Relaxed structures: P-3m1 MgBr2(0001) on F-43m InSb(110)

12 cells of MgBr2(0001) on 5 of InSb(110), with [1-210] along [1-11]; the film is strained by +0.6% and −1.4% in the plane and +0.7% along its normal. The learned potential PET-MAD placed the film on the substrate, for up to three pairs of terminations. DFT then relaxed up to 6 Å on each side of the interface, with the rest of the substrate held and the rest of the film rigid, and the same atoms of each slab alone.

The interface (72 Br, 50 In, 36 Mg and 50 Sb atoms), relaxed in r2SCAN+rVV10:
208
Lattice="-9.2313 6.5275 0 -4.6157 -13.055 0 0 0 53.76" pbc="T T F"
Sb -9.231 -7.957 6.728
Sb -4.616 -7.957 6.728
Sb -9.231 -1.43 6.728
Sb -4.616 -1.43 6.728
Sb -9.231 5.098 6.728
In -6.926 -9.321 7.545
In -11.542 -2.793 7.545
In -6.926 -2.793 7.545
In -2.311 -2.793 7.545
In -6.926 3.734 7.545
In -9.225 -6.583 9.229
In -4.609 -6.583 9.229
In -9.225 -0.055 9.229
In -4.609 -0.055 9.229
In -9.225 6.472 9.229
Sb -11.533 -4.945 9.323
Sb -6.917 -4.945 9.323
Sb -2.302 -4.945 9.323
Sb -6.917 1.583 9.323
Sb -2.302 1.583 9.323
In -6.923 -9.791 11.597
Sb -9.231 -8.159 11.597
Sb -4.616 -8.159 11.597
In -11.539 -3.264 11.597
In -6.923 -3.264 11.597
In -2.308 -3.264 11.597
Sb -9.231 -1.632 11.597
Sb -4.616 -1.632 11.597
In -6.923 3.264 11.597
Sb -9.231 4.896 11.597
In -9.231 -6.528 13.905
In -4.616 -6.528 13.905
Sb -11.539 -4.896 13.905
Sb -6.923 -4.896 13.905
Sb -2.308 -4.896 13.905
In -9.231 0 13.905
In -4.616 0 13.905
In 0 0 13.905
Sb -6.923 1.632 13.905
Sb -2.308 1.632 13.905
In -6.923 -9.791 16.213
Sb -9.231 -8.159 16.213
Sb -4.616 -8.159 16.213
In -11.539 -3.264 16.213
In -6.923 -3.264 16.213
In -2.308 -3.264 16.213
Sb -9.231 -1.632 16.213
Sb -4.616 -1.632 16.213
In -6.923 3.264 16.213
Sb -9.231 4.896 16.213
In -9.231 -6.528 18.521
In -4.616 -6.528 18.521
Sb -11.539 -4.896 18.521
Sb -6.923 -4.896 18.521
Sb -2.308 -4.896 18.521
In -9.231 0 18.521
In -4.616 0 18.521
In 0 0 18.521
Sb -6.923 1.632 18.521
Sb -2.308 1.632 18.521
In -6.923 -9.791 20.829
Sb -9.231 -8.159 20.829
Sb -4.616 -8.159 20.829
In -11.539 -3.264 20.829
In -6.923 -3.264 20.829
In -2.308 -3.264 20.829
Sb -9.231 -1.632 20.829
Sb -4.616 -1.632 20.829
In -6.923 3.264 20.829
Sb -9.231 4.896 20.829
In -9.231 -6.528 23.136
In -4.616 -6.528 23.136
Sb -11.539 -4.896 23.136
Sb -6.923 -4.896 23.136
Sb -2.308 -4.896 23.136
In -9.231 0 23.136
In -4.616 0 23.136
In 0 0 23.136
Sb -6.923 1.632 23.136
Sb -2.308 1.632 23.136
Sb -9.239 -8.222 25.401
Sb -4.614 -8.208 25.419
Sb -9.242 -1.678 25.421
Sb -4.627 -1.71 25.393
Sb -9.236 4.844 25.411
In -6.924 -9.85 25.497
In -11.541 -3.338 25.523
In -6.943 -3.34 25.519
In -2.307 -3.331 25.501
In -6.932 3.193 25.51
In -4.635 -12.593 27.206
In -9.24 -6.089 27.201
In -4.622 -6.058 27.213
In -4.624 0.437 27.167
In -9.238 0.469 27.221
Sb -6.957 -11.211 27.978
Sb -11.545 -4.707 28.014
Sb -6.944 -4.693 28.016
Sb -2.316 -4.653 28.005
Sb -6.907 1.834 27.998
Br -9.24 -9.003 31.423
Br -8.876 -5.189 31.445
Br -8.481 -1.373 31.43
Br -4.999 0.255 31.431
Br -6.119 -11.168 31.543
Br -5.763 -7.367 31.453
Br -12.329 -6.823 31.462
Br -2.312 -5.752 31.538
Br -5.362 -3.556 31.459
Br -11.938 -2.985 31.512
Br -1.917 -1.917 31.473
Br -8.127 2.435 31.5
Mg -7.963 -7.19 32.935
Mg -7.567 -3.374 32.927
Mg -7.194 0.429 32.948
Mg -4.869 -9.347 33.028
Mg -4.502 -5.553 32.993
Mg -11.042 -5.007 32.971
Mg -4.104 -1.741 32.958
Mg -10.645 -1.207 33.02
Mg -0.645 -0.12 33.017
Mg -3.724 2.066 32.958
Mg -10.275 2.614 33.019
Mg -6.803 4.238 32.958
Br -6.297 -1.564 34.448
Br -7.08 -9.166 34.478
Br -3.611 -7.54 34.528
Br -10.136 -7.014 34.459
Br -6.694 -5.372 34.456
Br -13.194 -4.836 34.517
Br -3.224 -3.73 34.5
Br -9.73 -3.207 34.477
Br -2.849 0.065 34.486
Br -9.353 0.599 34.502
Br -5.903 2.238 34.456
Br -8.975 4.42 34.507
Br -6.176 -11.187 37.793
Br -9.253 -9.011 37.793
Br -5.791 -7.379 37.793
Br -12.33 -6.835 37.793
Br -2.329 -5.747 37.793
Br -8.868 -5.203 37.793
Br -5.406 -3.571 37.793
Br -11.945 -3.028 37.793
Br -1.945 -1.94 37.793
Br -8.484 -1.396 37.793
Br -5.022 0.236 37.793
Br -8.099 2.412 37.793
Mg -4.894 -9.375 39.296
Mg -7.971 -7.199 39.296
Mg -4.51 -5.567 39.296
Mg -11.049 -5.023 39.296
Mg -7.587 -3.391 39.296
Mg -4.125 -1.759 39.296
Mg -10.664 -1.215 39.296
Mg -0.663 -0.127 39.296
Mg -7.202 0.417 39.296
Mg -3.74 2.049 39.296
Mg -10.279 2.593 39.296
Mg -6.817 4.224 39.296
Br -7.075 -9.196 40.801
Br -3.614 -7.564 40.801
Br -10.153 -7.02 40.801
Br -6.691 -5.388 40.801
Br -13.23 -4.844 40.801
Br -3.229 -3.756 40.801
Br -9.768 -3.212 40.801
Br -6.306 -1.58 40.801
Br -2.844 0.052 40.801
Br -9.383 0.596 40.801
Br -5.921 2.228 40.801
Br -8.999 4.403 40.801
Br -6.187 -11.204 44.107
Br -9.264 -9.028 44.107
Br -5.802 -7.396 44.107
Br -12.341 -6.852 44.107
Br -2.341 -5.764 44.107
Br -8.88 -5.22 44.107
Br -5.418 -3.588 44.107
Br -11.957 -3.044 44.107
Br -1.956 -1.957 44.107
Br -8.495 -1.413 44.107
Br -5.033 0.219 44.107
Br -8.11 2.395 44.107
Mg -4.909 -9.393 45.611
Mg -7.986 -7.217 45.611
Mg -4.525 -5.585 45.611
Mg -11.064 -5.041 45.611
Mg -7.602 -3.41 45.611
Mg -4.14 -1.778 45.611
Mg -10.679 -1.234 45.611
Mg -0.678 -0.146 45.611
Mg -7.217 0.398 45.611
Mg -3.755 2.03 45.611
Mg -10.294 2.574 45.611
Mg -6.833 4.206 45.611
Br -7.089 -9.215 47.122
Br -3.627 -7.583 47.122
Br -10.166 -7.039 47.122
Br -6.705 -5.407 47.122
Br -13.243 -4.863 47.122
Br -3.243 -3.775 47.122
Br -9.782 -3.231 47.122
Br -6.32 -1.599 47.122
Br -2.858 0.032 47.122
Br -9.397 0.576 47.122
Br -5.935 2.208 47.122
Br -9.012 4.384 47.122

The strained slab of P-3m1 MgBr2(0001) alone (72 Br and 36 Mg atoms), relaxed in r2SCAN+rVV10:
108
Lattice="-9.2313 6.5275 0 -4.6157 -13.055 0 0 0 28.8" pbc="T T F"
Br -6.169 -11.184 6.581
Br -9.246 -9.008 6.581
Br -5.785 -7.376 6.58
Br -12.321 -6.834 6.58
Br -2.322 -5.745 6.581
Br -8.861 -5.2 6.58
Br -5.401 -3.569 6.58
Br -11.939 -3.024 6.581
Br -1.936 -1.937 6.58
Br -8.476 -1.392 6.582
Br -5.014 0.235 6.583
Br -8.091 2.413 6.582
Mg -4.891 -9.371 8.091
Mg -7.968 -7.195 8.09
Mg -4.506 -5.564 8.09
Mg -11.044 -5.02 8.091
Mg -7.582 -3.389 8.092
Mg -4.121 -1.753 8.088
Mg -10.66 -1.213 8.091
Mg -0.658 -0.125 8.091
Mg -7.2 0.418 8.093
Mg -3.736 2.051 8.091
Mg -10.275 2.595 8.091
Mg -6.813 4.226 8.091
Br -7.072 -9.195 9.594
Br -3.608 -7.565 9.595
Br -10.149 -7.022 9.594
Br -6.686 -5.39 9.594
Br -13.225 -4.844 9.594
Br -3.224 -3.756 9.592
Br -9.763 -3.213 9.595
Br -6.301 -1.582 9.596
Br -2.839 0.051 9.594
Br -9.379 0.593 9.598
Br -5.916 2.226 9.595
Br -8.993 4.402 9.594
Br -6.188 -11.205 12.891
Br -9.265 -9.029 12.891
Br -5.803 -7.398 12.891
Br -12.342 -6.854 12.891
Br -2.341 -5.766 12.891
Br -8.88 -5.222 12.891
Br -5.418 -3.59 12.891
Br -11.957 -3.046 12.891
Br -1.957 -1.958 12.891
Br -8.495 -1.414 12.891
Br -5.034 0.218 12.891
Br -8.111 2.394 12.891
Mg -4.906 -9.393 14.395
Mg -7.983 -7.217 14.395
Mg -4.522 -5.585 14.395
Mg -11.06 -5.041 14.395
Mg -7.599 -3.409 14.395
Mg -4.137 -1.778 14.395
Mg -10.676 -1.234 14.395
Mg -0.675 -0.146 14.395
Mg -7.214 0.398 14.395
Mg -3.752 2.03 14.395
Mg -10.291 2.574 14.395
Mg -6.829 4.206 14.395
Br -7.087 -9.214 15.899
Br -3.626 -7.582 15.899
Br -10.165 -7.038 15.899
Br -6.703 -5.406 15.899
Br -13.242 -4.862 15.899
Br -3.241 -3.774 15.899
Br -9.78 -3.23 15.899
Br -6.318 -1.598 15.899
Br -2.856 0.033 15.899
Br -9.395 0.577 15.899
Br -5.933 2.209 15.899
Br -9.011 4.385 15.899
Br -6.199 -11.222 19.205
Br -9.276 -9.046 19.205
Br -5.814 -7.415 19.205
Br -12.353 -6.871 19.205
Br -2.353 -5.783 19.205
Br -8.892 -5.239 19.205
Br -5.43 -3.607 19.205
Br -11.969 -3.063 19.205
Br -1.968 -1.975 19.205
Br -8.507 -1.431 19.205
Br -5.045 0.201 19.205
Br -8.122 2.377 19.205
Mg -4.921 -9.412 20.709
Mg -7.998 -7.236 20.709
Mg -4.537 -5.604 20.709
Mg -11.075 -5.06 20.709
Mg -7.614 -3.428 20.709
Mg -4.152 -1.796 20.709
Mg -10.691 -1.252 20.709
Mg -0.69 -0.164 20.709
Mg -7.229 0.38 20.709
Mg -3.767 2.012 20.709
Mg -10.306 2.556 20.709
Mg -6.844 4.188 20.709
Br -7.101 -9.233 22.22
Br -3.639 -7.601 22.22
Br -10.178 -7.057 22.22
Br -6.716 -5.426 22.22
Br -13.255 -4.882 22.22
Br -3.255 -3.794 22.22
Br -9.794 -3.25 22.22
Br -6.332 -1.618 22.22
Br -2.87 0.014 22.22
Br -9.409 0.558 22.22
Br -5.947 2.19 22.22
Br -9.024 4.366 22.22
